Relaxed crystal structures

RbSb4F13 (I4/m), relaxed in r2SCAN+D3:
{"group": "I4/m", "cell": {"a": 10.017, "c": 5.798}, "sites": [["Rb", "2a", 0, 0, 0], ["Sb", "8h", 0.224, 0.4986, 0], ["F", "2b", 0, 0, 0.5], ["F", "8h", 0.0669, 0.6169, 0], ["F", "16i", 0.1145, 0.2085, 0.2607]]}

SbF3 (Ama2), relaxed in r2SCAN+D3:
{"group": "Ama2", "cell": {"a": 7.203, "b": 7.342, "c": 4.803}, "sites": [["Sb", "4b", 0.25, 0.2071, 0], ["F", "4b", 0.25, 0.4589, 0.859], ["F", "8c", 0.0704, 0.2936, 0.2781]]}

SbF3 (R3m), relaxed in r2SCAN+D3:
{"group": "R3m", "cell": {"a": 7.052, "c": 4.532}, "sites": [["Sb", "3a", 0, 0, 0], ["F", "9b", 0.125, -0.125, 0.7308]]}

SbF3 (P63), relaxed in r2SCAN+D3:
{"group": "P6_3", "cell": {"a": 6.188, "c": 4.116}, "sites": [["Sb", "2b", "1/3", "2/3", 0], ["F", "6c", 0.3071, 0.4061, 0.7022]]}

LaSb3F12 (R3m), relaxed in r2SCAN+D3:
{"group": "R3m", "cell": {"a": 14.102, "c": 4.101}, "sites": [["La", "3a", 0, 0, 0], ["Sb", "9b", 0.1603, -0.1603, 0.4819], ["F", "9b", 0.0644, -0.0644, 0.4839], ["F", "9b", 0.2342, -0.2342, 0.7181], ["F", "18c", 0.233, -0.0475, 0.8074]]}

YSb3F12 (R3m), relaxed in r2SCAN+D3:
{"group": "R3m", "cell": {"a": 13.34, "c": 5.46}, "sites": [["Y", "3a", 0, 0, 0.3333], ["Sb", "9b", 0.1717, -0.1717, 0.611], ["F", "9b", 0.0769, -0.0769, 0.5598], ["F", "9b", 0.2526, -0.2526, 0.787], ["F", "18c", 0.2454, -0.0555, 0.8645]]}

LaSb3F12 (P1), relaxed in r2SCAN+D3:
{"group": "P1", "cell": {"a": 8.651, "b": 6.84, "c": 4.616, "alpha": 95.64, "beta": 106.72, "gamma": 100.12}, "sites": [["La", "1a", 0, 0, 0], ["Sb", "1a", 0.5134, 0.0328, 0.546], ["Sb", "1a", 0.2318, 0.5042, 0.7638], ["Sb", "1a", 0.7232, 0.5107, 0.2537], ["F", "1a", 0.2845, 0.0662, 0.2961], ["F", "1a", 1.0283, 0.0758, 0.5312], ["F", "1a", 0.923, 0.6987, 0.189], ["F", "1a", 0.7392, 1.0887, 0.9448], ["F", "1a", 0.4495, 0.1746, 0.8639], ["F", "1a", 0.4073, 0.7872, 0.6969], ["F", "1a", 0.4093, 0.5878, 0.1491], ["F", "1a", 0.1186, 0.3666, 0.0377], ["F", "1a", 0.1367, 0.7309, -0.1417], ["F", "1a", 0.9033, 0.406, 0.4985], ["F", "1a", 0.6043, 0.3629, 0.5346], ["F", "1a", 0.7629, 0.7393, 0.5845]]}

LaSb3F12 (Cm), relaxed in r2SCAN+D3:
{"group": "Cm", "cell": {"a": 8.593, "b": 13.834, "c": 4.586, "beta": 114.09}, "sites": [["La", "2a", 0, 0, 0], ["Sb", "2a", 0.476, 0, 0.9086], ["Sb", "4b", 0.2289, 0.2551, 0.4504], ["F", "2a", 0.1041, 0, 0.5715], ["F", "2a", 0.7239, 0, 0.046], ["F", "4b", 0.0732, 0.3334, 0.0996], ["F", "4b", 0.1495, 0.1507, 0.0794], ["F", "4b", 0.3029, 0.3932, 0.6411], ["F", "4b", 0.4012, 0.2867, 0.2904], ["F", "4b", 0.4396, 0.0905, 0.5597]]}

YSb3F12 (Cm), relaxed in r2SCAN+D3:
{"group": "Cm", "cell": {"a": 8.657, "b": 13.508, "c": 4.387, "beta": 113.03}, "sites": [["Y", "2a", 0, 0, 0], ["Sb", "2a", 0.5063, 0, 0.9447], ["Sb", "4b", 0.2456, 0.2476, 0.4922], ["F", "2a", 0.0813, 0, 0.5556], ["F", "2a", 0.7501, 0, 0.0871], ["F", "4b", 0.1022, 0.3272, 0.1185], ["F", "4b", 0.1622, 0.1343, 0.1172], ["F", "4b", 0.323, 0.3892, 0.6848], ["F", "4b", 0.4161, 0.2762, 0.3195], ["F", "4b", 0.4696, 0.0919, 0.5794]]}

ScSb3F12 (Cm), relaxed in r2SCAN+D3:
{"group": "Cm", "cell": {"a": 8.649, "b": 12.798, "c": 4.579, "beta": 116.22}, "sites": [["Sc", "2a", 0, 0, 0], ["Sb", "2a", 0.5127, 0, 0.8996], ["Sb", "4b", 0.2615, 0.2435, 0.457], ["F", "2a", 0.0932, 0, 0.4721], ["F", "2a", 0.763, 0, 0.0594], ["F", "4b", 0.0989, 0.3264, 0.0901], ["F", "4b", 0.1659, 0.1243, 0.0758], ["F", "4b", 0.3394, 0.3934, 0.6655], ["F", "4b", 0.419, 0.2831, 0.2808], ["F", "4b", 0.4848, 0.0968, 0.5458]]}

NaSb3F10 (Cm), relaxed in r2SCAN+D3:
{"group": "Cm", "cell": {"a": 7.888, "b": 15.112, "c": 4.452, "beta": 121.19}, "sites": [["Na", "2a", 0, 0, 0], ["Sb", "2a", 0.4437, 0, 0.0082], ["Sb", "4b", 0.1688, 0.2292, 0.9208], ["F", "2a", 0.1325, 0, 0.6105], ["F", "2a", 0.6742, 0, 0.5127], ["F", "4b", 0.0688, 0.3405, 0.9963], ["F", "4b", 0.3283, 0.086, 0.194], ["F", "4b", 0.3513, 0.2481, 0.4336], ["F", "4b", 0.4934, 0.3338, 0.0397]]}

LuSb3F12 (Cm), relaxed in r2SCAN+D3:
{"group": "Cm", "cell": {"a": 8.66, "b": 13.417, "c": 4.337, "beta": 112.96}, "sites": [["Lu", "2a", 0, 0, 0], ["Sb", "2a", 0.5119, 0, 0.9482], ["Sb", "4b", 0.2497, 0.2461, 0.4977], ["F", "2a", 0.0763, 0, 0.5516], ["F", "2a", 0.7556, 0, 0.091], ["F", "4b", 0.1072, 0.3256, 0.1173], ["F", "4b", 0.1641, 0.1302, 0.1206], ["F", "4b", 0.3277, 0.389, 0.6906], ["F", "4b", 0.4191, 0.2747, 0.3204], ["F", "4b", 0.4749, 0.0922, 0.5775]]}

LuSb3F12 (Cm), relaxed in r2SCAN:
{"group": "Cm", "cell": {"a": 8.835, "b": 13.457, "c": 4.36, "beta": 113.03}, "sites": [["Lu", "2a", 0, 0, 0], ["Sb", "2a", 0.5191, 0, 0.9579], ["Sb", "4b", 0.2538, 0.2451, 0.5001], ["F", "2a", 0.0701, 0, 0.5489], ["F", "2a", 0.7566, 0, 0.0834], ["F", "4b", 0.112, 0.3251, 0.1266], ["F", "4b", 0.1649, 0.1285, 0.1286], ["F", "4b", 0.333, 0.3874, 0.695], ["F", "4b", 0.4174, 0.2716, 0.3187], ["F", "4b", 0.4768, 0.0922, 0.5882]]}
